Relaxed structures from a DFT study of a regular N atom near the interface of nitrided SiO2 on the polar faces of 4H-SiC

They can include metastable forms and reference structures, such as a clean host or a free molecule. Learned potentials proposed many of the starting structures, and made any amorphous part.

A reaction's end (C83H4N13O62Si122, charge +1), relaxed in r2SCAN:
284
Lattice="11.0972 0 0 -0.4268 11.089 0 -0.4669 -0.38 26.8402" pbc="T T T"
C 7.987 0.699 0.547
C 2.027 2.056 0.716
C 3.287 7.286 0.696
C 0.209 7.946 0.688
C 10.13 2.937 0.799
C 6.342 6.512 0.756
N 5.006 1.375 0.927
C 1.216 5.055 0.867
N 8.376 8.784 0.89
N 5.406 9.564 0.869
N 2.451 10.247 0.945
N 10.544 10.968 0.901
N 7.096 3.605 0.975
N 4.194 4.281 0.976
N 9.251 5.821 1.01
Si 9.73 1.133 1.307
Si 5.029 7.85 1.278
Si 1.995 8.548 1.331
Si 10.047 9.286 1.294
Si 7.105 10.005 1.252
Si 1.578 0.322 1.359
Si 6.682 1.899 1.351
Si 3.758 2.585 1.361
Si 0.765 3.329 1.425
Si 8.778 4.133 1.43
Si 5.843 4.774 1.435
Si 2.945 5.512 1.426
Si 8.05 7.073 1.402
Si 4.14 10.755 1.36
Si -0.157 6.247 1.465
C 9.685 1.131 3.216
C 6.711 1.853 3.246
C 4.994 7.77 3.199
C 1.994 8.495 3.232
C 10.127 9.236 3.212
C 7.13 10.026 3.187
C 1.579 0.375 3.253
C 3.714 2.588 3.262
C 0.747 3.331 3.295
C 8.832 4.085 3.301
C 5.857 4.825 3.305
C 2.883 5.561 3.297
C -0.118 6.284 3.32
C 7.981 7.054 3.281
C 4.143 10.73 3.252
Si 8.839 10.484 3.842
Si 6.278 0.137 3.875
Si 3.288 0.867 3.89
Si 0.301 1.602 3.883
Si 8.408 2.349 3.887
Si 5.427 3.086 3.897
Si 2.455 3.826 3.911
Si 10.548 4.558 3.92
Si 7.558 5.325 3.919
Si 4.584 6.06 3.902
Si 1.592 6.784 3.905
Si 9.691 7.536 3.902
Si 6.7 8.294 3.856
Si 3.712 9.003 3.861
Si 0.723 9.736 3.871
C 6.277 0.134 5.783
C 3.292 0.871 5.791
C 0.302 1.605 5.781
C 8.413 2.347 5.786
C 5.433 3.09 5.792
C 2.449 3.831 5.801
C 10.55 4.566 5.805
C 7.558 5.321 5.804
C 4.581 6.06 5.795
C 1.589 6.788 5.801
C 9.69 7.534 5.794
C 6.696 8.279 5.77
C 3.713 9.001 5.775
C 0.729 9.735 5.776
C 8.838 10.477 5.755
Si 1.583 0.369 6.395
Si 9.691 1.106 6.388
Si 6.708 1.855 6.41
Si 3.729 2.597 6.408
Si 0.737 3.332 6.404
Si 8.834 4.08 6.401
Si 5.853 4.821 6.414
Si 2.877 5.561 6.41
Si -0.127 6.301 6.404
Si 7.98 7.047 6.411
Si 4.996 7.781 6.411
Si 2.01 8.511 6.416
Si 10.119 9.256 6.404
Si 7.13 9.995 6.399
Si 4.143 10.726 6.407
C 1.588 0.366 8.286
C 9.693 1.102 8.275
C 6.707 1.857 8.31
C 3.734 2.602 8.299
C 0.737 3.335 8.296
C 8.828 4.086 8.281
C 5.848 4.819 8.312
C 2.878 5.561 8.298
C -0.132 6.307 8.289
C 7.982 7.043 8.311
C 4.994 7.775 8.312
C 2.008 8.511 8.323
C 10.121 9.259 8.306
C 7.129 9.991 8.3
C 4.143 10.725 8.316
Si -0.113 -0.107 8.929
Si 7.99 0.623 8.927
Si 4.999 1.363 8.937
Si 2.034 2.08 8.888
Si 10.094 2.835 8.862
Si 7.13 3.589 8.927
Si 4.145 4.328 8.941
Si 1.163 5.095 8.885
Si 9.267 5.804 8.924
Si 6.274 6.545 8.938
Si 0.293 8.022 8.944
Si 8.415 8.77 8.934
Si 5.424 9.491 8.941
Si 3.29 7.279 8.951
Si 2.433 10.234 8.95
C 10.087 2.834 10.72
C -0.102 -0.097 10.843
C 7.996 0.626 10.831
C 2.043 2.077 10.768
C 7.135 3.591 10.829
C 1.162 5.109 10.758
C 9.27 5.799 10.834
C 6.277 6.541 10.842
C 8.42 8.777 10.834
C 5.42 9.479 10.85
C 4.994 1.365 10.853
C 4.146 4.335 10.867
C 3.28 7.271 10.87
C 0.281 8.019 10.861
C 2.427 10.23 10.873
Si 0.727 3.342 11.149
Si 9.715 1.139 11.433
Si 6.715 1.864 11.436
Si 3.707 2.613 11.44
Si 8.858 4.063 11.422
Si 7.991 7.048 11.435
Si 1.594 0.394 11.502
Si 5.871 4.821 11.476
Si 2.839 5.546 11.479
Si -0.128 6.284 11.482
Si 4.989 7.745 11.494
Si 1.983 8.498 11.487
Si 10.121 9.281 11.475
Si 7.126 9.992 11.455
Si 4.147 10.714 11.463
C 0.694 3.34 12.885
C 9.747 1.164 13.34
C 6.738 1.851 13.308
C 8.868 4.044 13.349
C 7.999 7.059 13.304
C 7.123 9.995 13.347
C 3.84 2.499 13.363
C 5.91 4.822 13.4
C 2.811 5.525 13.443
C -0.145 6.261 13.449
C 4.971 7.7 13.424
C 1.966 8.495 13.377
C 10.12 9.316 13.389
C 4.162 10.671 13.359
C 1.606 0.43 13.513
Si 0.355 1.838 13.912
Si 8.434 2.339 13.934
Si 10.629 4.411 13.893
Si 7.658 5.344 13.933
Si 3.692 8.955 13.943
Si 6.278 0.136 13.959
Si 3.366 0.8 14.029
Si 5.554 3.103 14.006
Si 1.959 3.951 13.981
Si 9.667 7.598 13.969
Si 6.702 8.255 13.982
Si 8.813 10.547 13.954
Si 4.56 5.952 14.076
Si 1.541 6.776 14.102
Si 0.716 9.749 14.088
H 3.398 3.056 14.25
C 0.625 3.338 15.236
O 7.961 5.458 15.544
H 6.709 8.25 15.462
O 3.649 0.965 15.645
O 8.405 2.186 15.573
O 3.487 8.94 15.564
O 8.567 10.737 15.588
N 6.316 0.402 15.698
O 4.545 5.66 15.707
N 9.501 7.794 15.678
N 5.397 3.092 15.753
N 0.739 9.44 15.831
N 1.624 6.808 15.873
Si 7.939 0.748 16.214
Si 5.076 1.451 16.313
H 0.602 3.341 16.322
Si 2.135 8.449 16.32
Si 8.981 6.341 16.448
O 10.354 5.466 16.711
Si -0.628 8.798 16.715
Si 5.029 4.487 16.75
Si 0.604 6.276 17.203
O 6.138 5.172 17.716
O 0.027 7.707 17.736
O 7.918 0.868 17.787
O 3.925 3.913 17.825
O 8.212 6.796 17.76
O 2.599 8.419 17.84
O 9.753 9.713 17.835
O 4.919 1.511 17.922
Si 6.872 6.356 18.543
O 1.16 5.667 18.615
O 5.94 7.671 18.702
O 0.279 0.663 18.836
Si 4.003 2.581 18.77
O 2.519 1.985 18.964
Si 10.01 10.482 19.235
Si 7.618 0.385 19.298
O 6.026 10.339 19.329
Si 2.468 8.857 19.381
O 2.071 10.423 19.369
Si 1.721 0.742 19.581
O 9.001 -0.24 19.806
Si 5.534 8.837 19.759
O 7.44 5.809 19.941
Si 0.683 6.375 20.046
O 3.945 8.782 20.016
O 7.407 1.74 20.146
O 10.143 6.214 20.119
O 1.428 7.837 20.104
O 4.632 2.809 20.226
O -0.372 9.812 20.563
Si 8.808 5.519 20.765
O 8.928 3.892 20.871
O 1.422 0.864 21.18
O 6.236 8.444 21.15
Si 7.918 2.711 21.354
O 1.196 5.645 21.398
Si 5.129 2.617 21.754
Si 0.212 10.672 21.839
O 6.547 3.388 21.914
O 5.438 1.072 22.156
O 8.574 6.142 22.225
O 7.591 10.426 22.164
O 8.652 1.834 22.504
Si 6.606 9.204 22.514
O 10.524 0.041 22.777
O 3.979 3.12 22.754
O 1.265 9.899 22.798
Si 8.969 0.325 23.008
Si 1.295 5.777 23.005
O 5.304 9.805 23.251
O 2.352 6.917 23.444
Si 5.277 0.235 23.535
Si 7.729 6.61 23.5
O 7.338 8.164 23.464
O 1.829 4.368 23.559
O 6.396 5.704 23.666
O -0.099 6.127 23.733
O 3.715 0.225 23.868
Si 3.184 3.658 24.044
Si 2.036 10.353 24.159
O 8.622 0.006 24.574
O 4.592 7.315 24.703
O 6.138 0.864 24.777
O 4.201 4.676 24.785
Si 5.298 5.857 24.831
O 8.635 6.529 24.816
Si 2.994 7.521 24.791
O 2.575 9.055 24.934
O 1.503 0.125 25.126
O 2.651 2.527 25.073
Si 10.127 6.048 25.095
O -0.054 2.153 25.207
O 8.268 2.365 25.349
Si 7.599 0.863 25.512
O 9.985 4.465 25.462
Si 1.423 1.647 25.678
Si 9.734 2.907 25.818
O 2.525 6.698 26.12
O -0.286 7.141 26.12
O 6.135 5.855 26.209
H 0.794 4.681 26.616

A reaction's end (C83H4N13O62Si122, charge +1), relaxed in r2SCAN:
284
Lattice="11.0972 0 0 -0.4268 11.089 0 -0.4669 -0.38 26.8402" pbc="T T T"
C 7.986 0.699 0.548
C 2.026 2.056 0.715
C 3.287 7.286 0.697
C 0.211 7.946 0.69
C 10.129 2.937 0.797
C 6.342 6.513 0.758
N 5.005 1.375 0.925
C 1.215 5.056 0.865
N 8.375 8.784 0.889
N 5.405 9.564 0.868
N 2.449 10.247 0.943
N 10.543 10.969 0.898
N 7.095 3.605 0.972
N 4.193 4.282 0.973
N 9.251 5.822 1.008
Si 9.729 1.133 1.308
Si 5.028 7.851 1.281
Si 1.994 8.548 1.333
Si 10.046 9.286 1.294
Si 7.103 10.004 1.254
Si 1.576 0.321 1.36
Si 6.68 1.9 1.351
Si 3.757 2.586 1.361
Si 0.764 3.329 1.425
Si 8.776 4.133 1.43
Si 5.842 4.774 1.435
Si 2.944 5.512 1.426
Si 8.05 7.074 1.404
Si 4.139 10.755 1.361
Si -0.158 6.247 1.467
C 9.683 1.131 3.215
C 6.709 1.853 3.244
C 4.993 7.77 3.2
C 1.992 8.494 3.232
C 10.125 9.236 3.211
C 7.128 10.026 3.186
C 1.577 0.375 3.251
C 3.712 2.588 3.26
C 0.744 3.331 3.294
C 8.83 4.085 3.299
C 5.855 4.825 3.303
C 2.881 5.561 3.295
C -0.12 6.284 3.319
C 7.98 7.054 3.281
C 4.141 10.73 3.25
Si 8.836 10.484 3.843
Si 6.275 0.137 3.875
Si 3.286 0.866 3.889
Si 0.299 1.602 3.882
Si 8.406 2.35 3.887
Si 5.425 3.086 3.896
Si 2.452 3.826 3.91
Si 10.546 4.558 3.92
Si 7.556 5.325 3.919
Si 4.582 6.06 3.902
Si 1.59 6.783 3.906
Si 9.689 7.535 3.903
Si 6.698 8.294 3.857
Si 3.709 9.003 3.861
Si 0.721 9.735 3.871
C 6.274 0.134 5.782
C 3.288 0.869 5.787
C 0.298 1.604 5.778
C 8.41 2.348 5.784
C 5.43 3.09 5.789
C 2.445 3.831 5.798
C 10.546 4.566 5.803
C 7.555 5.321 5.803
C 4.578 6.06 5.794
C 1.586 6.787 5.799
C 9.686 7.534 5.794
C 6.693 8.279 5.771
C 3.709 9 5.773
C 0.725 9.732 5.773
C 8.834 10.477 5.754
Si 1.579 0.366 6.392
Si 9.687 1.106 6.388
Si 6.705 1.856 6.409
Si 3.725 2.596 6.405
Si 0.733 3.332 6.403
Si 8.831 4.081 6.401
Si 5.85 4.821 6.415
Si 2.874 5.56 6.41
Si -0.13 6.301 6.406
Si 7.977 7.047 6.412
Si 4.992 7.781 6.411
Si 2.006 8.509 6.415
Si 10.115 9.255 6.405
Si 7.126 9.995 6.4
Si 4.139 10.725 6.405
C 1.58 0.362 8.279
C 9.686 1.102 8.274
C 6.703 1.859 8.307
C 3.729 2.6 8.29
C 0.732 3.335 8.291
C 8.824 4.087 8.28
C 5.845 4.819 8.311
C 2.875 5.559 8.295
C -0.136 6.306 8.289
C 7.978 7.043 8.312
C 4.99 7.775 8.31
C 2.003 8.508 8.32
C 10.115 9.258 8.306
C 7.124 9.992 8.302
C 4.136 10.723 8.31
Si -0.121 -0.108 8.928
Si 7.983 0.626 8.927
Si 4.994 1.362 8.929
Si 2.028 2.076 8.879
Si 10.089 2.836 8.862
Si 7.128 3.591 8.928
Si 4.141 4.324 8.939
Si 1.16 5.093 8.887
Si 9.265 5.803 8.928
Si 6.27 6.545 8.938
Si 0.288 8.02 8.946
Si 8.409 8.77 8.935
Si 5.418 9.492 8.94
Si 2.426 10.232 8.946
Si 3.285 7.277 8.95
C 2.034 2.065 10.747
C 10.079 2.834 10.718
C -0.117 -0.098 10.841
C 7.984 0.63 10.835
C 4.988 1.362 10.834
C 7.134 3.595 10.835
C 1.162 5.105 10.756
C 9.268 5.8 10.838
C 6.272 6.544 10.843
C 8.41 8.777 10.837
C 5.411 9.481 10.85
C 4.143 4.325 10.86
C 3.277 7.269 10.866
C 0.275 8.017 10.863
C 2.419 10.226 10.866
Si 0.724 3.334 11.147
Si 9.704 1.144 11.436
Si 6.697 1.868 11.426
Si 3.692 2.593 11.439
Si 8.863 4.065 11.435
Si 7.987 7.046 11.438
Si 1.581 0.39 11.492
Si 5.862 4.824 11.467
Si 2.842 5.541 11.486
Si -0.124 6.277 11.487
Si 4.982 7.75 11.49
Si 1.979 8.493 11.486
Si 10.113 9.279 11.475
Si 7.116 9.995 11.454
Si 4.135 10.72 11.454
C 0.72 3.325 12.876
C 9.718 1.173 13.347
C 6.681 1.877 13.316
C 7.994 7.057 13.31
C 3.674 2.597 13.367
C 8.896 4.052 13.366
C 5.9 4.83 13.408
C 2.825 5.502 13.44
C 4.966 7.72 13.423
C 1.963 8.483 13.377
C 10.106 9.313 13.392
C 7.107 10.008 13.351
C 4.133 10.706 13.356
C 1.581 0.412 13.492
C -0.131 6.252 13.451
Si 6.249 0.148 13.941
Si 0.353 1.836 13.904
Si 8.406 2.364 13.93
Si 5.412 3.114 13.889
Si 2.192 3.744 13.877
Si -0.38 4.387 13.907
Si 7.668 5.336 13.936
Si 3.677 8.976 13.935
Si 3.317 0.862 13.992
Si 9.674 7.585 13.963
Si 6.697 8.261 13.981
Si 8.802 10.555 13.953
Si 4.546 5.972 14.059
Si 1.562 6.736 14.094
Si 0.711 9.739 14.075
C 0.734 3.297 15.202
H 6.706 8.257 15.464
O 3.606 0.933 15.643
O 8.326 2.215 15.577
H 4.098 3.139 15.645
O 7.943 5.454 15.559
O 3.488 8.952 15.561
O 8.55 10.758 15.593
N 6.297 0.406 15.704
O 4.556 5.7 15.728
N 9.503 7.781 15.676
N 5.126 3.101 15.752
N 0.735 9.433 15.825
N 1.641 6.8 15.875
Si 7.926 0.761 16.216
Si 5.019 1.325 16.346
H 0.722 3.275 16.292
Si 2.132 8.447 16.306
Si 8.996 6.325 16.44
O 10.366 5.448 16.704
Si -0.623 8.782 16.708
Si 5.005 4.613 16.84
Si 0.616 6.264 17.193
O 0.032 7.692 17.732
O 7.893 0.886 17.79
O 6.173 5.189 17.762
O 8.255 6.784 17.773
O 2.596 8.444 17.831
O 9.756 9.7 17.83
O 4.892 1.516 17.937
O 3.928 3.957 17.882
O 1.173 5.666 18.615
Si 6.924 6.393 18.575
O 5.977 7.696 18.701
O 0.296 0.652 18.82
Si 3.997 2.598 18.808
O 2.515 2.008 18.989
Si 10.021 10.476 19.222
Si 7.629 0.398 19.306
O 6.03 10.357 19.339
Si 2.476 8.868 19.373
O 2.099 10.442 19.386
Si 1.722 0.746 19.589
O 9.015 -0.23 19.793
Si 5.545 8.853 19.764
O 7.461 5.839 19.976
Si 0.699 6.382 20.042
O 3.957 8.778 20
O 10.158 6.225 20.128
O 1.441 7.846 20.099
O 7.422 1.752 20.154
O 4.657 2.817 20.242
O -0.365 9.81 20.554
Si 8.835 5.528 20.787
O 8.943 3.9 20.874
O 1.405 0.871 21.182
O 6.239 8.451 21.154
Si 7.938 2.718 21.365
O 1.211 5.654 21.397
Si 5.15 2.62 21.776
Si 0.21 10.666 21.838
O 6.567 3.393 21.93
O 5.457 1.074 22.163
O 7.588 10.441 22.155
O 8.602 6.137 22.25
O 8.677 1.838 22.507
Si 6.614 9.211 22.518
O 10.523 0.019 22.782
O 3.992 3.119 22.763
O 1.273 9.9 22.79
Si 8.972 0.324 23.012
Si 1.304 5.783 23.006
O 5.312 9.806 23.259
O 2.358 6.925 23.444
Si 5.283 0.235 23.543
Si 7.743 6.618 23.513
O 7.362 8.174 23.457
O 1.84 4.372 23.552
O 6.405 5.718 23.667
O -0.091 6.128 23.735
O 3.718 0.229 23.855
Si 3.19 3.663 24.051
Si 2.04 10.357 24.155
O 8.614 0.002 24.573
O 4.598 7.322 24.698
O 6.136 0.868 24.785
O 4.209 4.682 24.783
Si 5.304 5.866 24.832
O 8.643 6.541 24.83
Si 3 7.527 24.793
O 2.582 9.062 24.93
O 1.506 0.131 25.116
O 2.653 2.531 25.074
Si 10.135 6.049 25.1
O -0.053 2.155 25.204
O 8.271 2.362 25.345
Si 7.599 0.863 25.519
O 9.984 4.465 25.456
Si 1.424 1.65 25.679
Si 9.735 2.908 25.818
O 2.532 6.701 26.118
O -0.275 7.141 26.122
O 6.139 5.864 26.209
H 0.793 4.681 26.615

A reaction's end (C83H4N13O62Si122, charge +1), relaxed in r2SCAN:
284
Lattice="11.0972 0 0 -0.4268 11.089 0 -0.4669 -0.38 26.8402" pbc="T T T"
C 7.985 0.703 0.547
C 2.026 2.06 0.717
C 3.286 7.29 0.696
C 0.208 7.95 0.689
C 10.129 2.941 0.799
C 6.341 6.516 0.758
N 5.005 1.379 0.928
C 1.215 5.059 0.867
N 8.374 8.788 0.891
N 5.406 9.568 0.87
N 2.45 10.251 0.946
N 10.543 10.972 0.901
N 7.095 3.608 0.976
N 4.193 4.285 0.976
N 9.25 5.825 1.011
Si 9.729 1.137 1.307
Si 5.028 7.854 1.28
Si 1.994 8.552 1.332
Si 10.046 9.29 1.295
Si 7.104 10.009 1.253
Si 1.577 0.326 1.36
Si 6.681 1.903 1.351
Si 3.757 2.589 1.361
Si 0.763 3.333 1.425
Si 8.777 4.136 1.431
Si 5.842 4.778 1.436
Si 2.945 5.516 1.426
Si 8.049 7.077 1.404
Si 4.139 10.759 1.361
Si -0.158 6.251 1.466
C 9.683 1.134 3.217
C 6.71 1.857 3.247
C 4.994 7.774 3.201
C 1.993 8.498 3.232
C 10.126 9.24 3.213
C 7.129 10.03 3.189
C 1.578 0.379 3.254
C 3.713 2.592 3.262
C 0.746 3.334 3.296
C 8.831 4.088 3.302
C 5.856 4.829 3.306
C 2.883 5.564 3.297
C -0.119 6.288 3.32
C 7.98 7.058 3.282
C 4.143 10.734 3.253
Si 8.838 10.488 3.844
Si 6.277 0.141 3.877
Si 3.288 0.87 3.89
Si 0.3 1.605 3.883
Si 8.407 2.353 3.888
Si 5.427 3.09 3.898
Si 2.454 3.829 3.911
Si 10.547 4.562 3.92
Si 7.557 5.33 3.92
Si 4.584 6.064 3.903
Si 1.592 6.787 3.905
Si 9.69 7.539 3.903
Si 6.7 8.299 3.858
Si 3.711 9.007 3.862
Si 0.722 9.739 3.871
C 6.277 0.139 5.786
C 3.291 0.874 5.79
C 0.3 1.607 5.782
C 8.412 2.352 5.788
C 5.433 3.094 5.793
C 2.449 3.834 5.801
C 10.549 4.569 5.804
C 7.558 5.325 5.806
C 4.581 6.065 5.796
C 1.589 6.791 5.8
C 9.689 7.537 5.794
C 6.696 8.285 5.774
C 3.712 9.006 5.777
C 0.727 9.736 5.774
C 8.836 10.48 5.757
Si 1.582 0.37 6.392
Si 9.689 1.109 6.391
Si 6.708 1.861 6.413
Si 3.729 2.599 6.408
Si 0.736 3.335 6.403
Si 8.834 4.085 6.402
Si 5.853 4.825 6.416
Si 2.877 5.564 6.41
Si -0.127 6.305 6.405
Si 7.98 7.052 6.413
Si 4.995 7.786 6.413
Si 2.009 8.514 6.416
Si 10.118 9.258 6.405
Si 7.13 10.001 6.404
Si 4.142 10.731 6.409
C 1.586 0.365 8.28
C 9.689 1.104 8.281
C 6.708 1.866 8.316
C 3.735 2.603 8.297
C 0.737 3.337 8.291
C 8.829 4.091 8.284
C 5.848 4.824 8.314
C 2.878 5.564 8.295
C -0.131 6.31 8.288
C 7.982 7.047 8.314
C 4.993 7.781 8.312
C 2.007 8.513 8.322
C 10.119 9.259 8.306
C 7.128 9.999 8.31
C 4.142 10.731 8.318
Si -0.114 -0.109 8.926
Si 7.986 0.632 8.937
Si 5.002 1.369 8.941
Si 2.033 2.078 8.881
Si 10.096 2.839 8.862
Si 7.132 3.599 8.929
Si 4.143 4.33 8.941
Si 1.164 5.097 8.886
Si 9.27 5.809 8.926
Si 6.273 6.551 8.938
Si 0.294 8.023 8.946
Si 8.414 8.774 8.938
Si 5.421 9.497 8.944
Si 2.432 10.236 8.95
Si 3.289 7.281 8.951
C 2.041 2.065 10.748
C 10.088 2.835 10.718
C -0.105 -0.103 10.838
C 7.141 3.613 10.841
C 1.165 5.107 10.754
C 9.274 5.805 10.836
C 6.274 6.55 10.842
C 8.414 8.781 10.841
C 7.984 0.644 10.861
C 5.004 1.374 10.863
C 4.143 4.33 10.858
C 3.28 7.272 10.866
C 0.282 8.018 10.862
C 5.416 9.487 10.853
C 2.429 10.231 10.87
Si 0.734 3.337 11.15
Si 9.725 1.139 11.424
Si 6.71 1.906 11.431
Si 3.693 2.603 11.447
Si 8.876 4.071 11.428
Si 7.989 7.047 11.439
Si 1.592 0.389 11.497
Si 5.856 4.835 11.47
Si 2.842 5.545 11.488
Si -0.118 6.279 11.487
Si 4.984 7.754 11.492
Si 1.985 8.495 11.489
Si 10.12 9.275 11.476
Si 7.118 9.995 11.462
Si 4.143 10.723 11.467
C 0.729 3.327 12.878
C 9.771 1.136 13.329
C 7.996 7.042 13.309
C 6.689 1.857 13.359
C 3.642 2.601 13.362
C 8.908 4.047 13.357
C 5.888 4.837 13.394
C 2.821 5.505 13.435
C -0.128 6.25 13.45
C 4.967 7.727 13.42
C 1.965 8.481 13.377
C 10.114 9.299 13.391
C 7.114 9.993 13.357
C 4.135 10.704 13.365
C 1.598 0.404 13.498
Si 0.392 1.833 13.905
Si 8.567 2.351 13.928
Si 2.191 3.75 13.898
Si -0.363 4.391 13.909
Si 7.659 5.322 13.941
Si 3.674 8.975 13.941
Si 6.245 0.096 13.98
Si 3.327 0.869 14.018
Si 5.255 3.22 14
Si 9.676 7.573 13.97
Si 6.7 8.244 13.985
Si 8.813 10.528 13.957
Si 4.537 5.989 14.065
Si 1.563 6.735 14.098
Si 0.717 9.732 14.083
H 6.775 2.334 14.363
C 0.736 3.297 15.206
H 6.707 8.242 15.466
O 3.636 0.968 15.64
O 8.412 2.179 15.556
O 7.957 5.437 15.551
O 3.485 8.944 15.563
O 8.559 10.733 15.59
N 6.307 0.43 15.705
N 5.339 3.12 15.744
O 4.549 5.695 15.704
N 9.5 7.774 15.678
N 0.735 9.425 15.829
N 1.635 6.794 15.873
Si 7.938 0.741 16.218
Si 5.043 1.468 16.313
H 0.725 3.272 16.294
Si 2.133 8.437 16.314
Si 8.99 6.317 16.447
O 10.364 5.442 16.702
Si -0.625 8.775 16.714
Si 4.999 4.522 16.758
Si 0.615 6.254 17.196
O 6.127 5.178 17.721
O 0.029 7.683 17.732
O 7.922 0.885 17.787
O 3.904 3.943 17.838
O 8.224 6.772 17.761
O 2.597 8.417 17.835
O 9.755 9.693 17.834
O 4.913 1.544 17.921
Si 6.877 6.357 18.543
O 1.164 5.655 18.617
O 5.955 7.681 18.692
O 0.282 0.65 18.825
Si 3.989 2.605 18.775
O 2.514 1.989 18.963
Si 10.012 10.472 19.229
Si 7.621 0.39 19.297
O 6.026 10.347 19.316
Si 2.47 8.855 19.375
O 2.077 10.424 19.367
Si 1.721 0.74 19.574
Si 5.538 8.843 19.749
O 9.003 -0.243 19.795
O 7.437 5.812 19.945
Si 0.684 6.373 20.041
O 3.95 8.78 20.005
O 7.41 1.741 20.147
O 10.143 6.216 20.118
O 1.431 7.836 20.099
O 4.624 2.825 20.229
O -0.373 9.809 20.562
Si 8.808 5.522 20.764
O 8.928 3.895 20.87
O 6.241 8.453 21.141
O 1.418 0.864 21.172
Si 7.918 2.715 21.356
O 1.195 5.648 21.399
Si 5.126 2.625 21.755
Si 0.21 10.673 21.835
O 6.546 3.393 21.912
O 5.434 1.079 22.152
O 8.575 6.144 22.226
O 7.592 10.433 22.16
O 8.651 1.84 22.507
Si 6.607 9.21 22.508
O 10.524 0.046 22.773
O 3.979 3.126 22.758
O 1.264 9.903 22.797
Si 8.969 0.33 23.007
Si 1.294 5.782 23.005
O 5.303 9.81 23.242
O 2.35 6.922 23.444
Si 5.276 0.239 23.53
Si 7.728 6.614 23.499
O 7.337 8.168 23.457
O 1.827 4.374 23.561
O 6.396 5.709 23.666
O -0.1 6.132 23.733
O 3.715 0.229 23.865
Si 3.183 3.665 24.048
Si 2.035 10.358 24.158
O 8.622 0.009 24.573
O 4.591 7.321 24.702
O 6.138 0.866 24.773
O 4.2 4.682 24.788
Si 5.297 5.864 24.832
O 8.634 6.537 24.815
Si 2.993 7.526 24.791
O 2.574 9.06 24.933
O 1.503 0.13 25.125
O 2.65 2.532 25.075
Si 10.125 6.053 25.095
O -0.055 2.159 25.208
O 8.267 2.368 25.349
Si 7.598 0.866 25.511
O 9.982 4.47 25.462
Si 1.422 1.652 25.679
Si 9.733 2.912 25.818
O 2.525 6.703 26.121
O -0.287 7.145 26.12
O 6.135 5.862 26.209
H 0.792 4.685 26.616
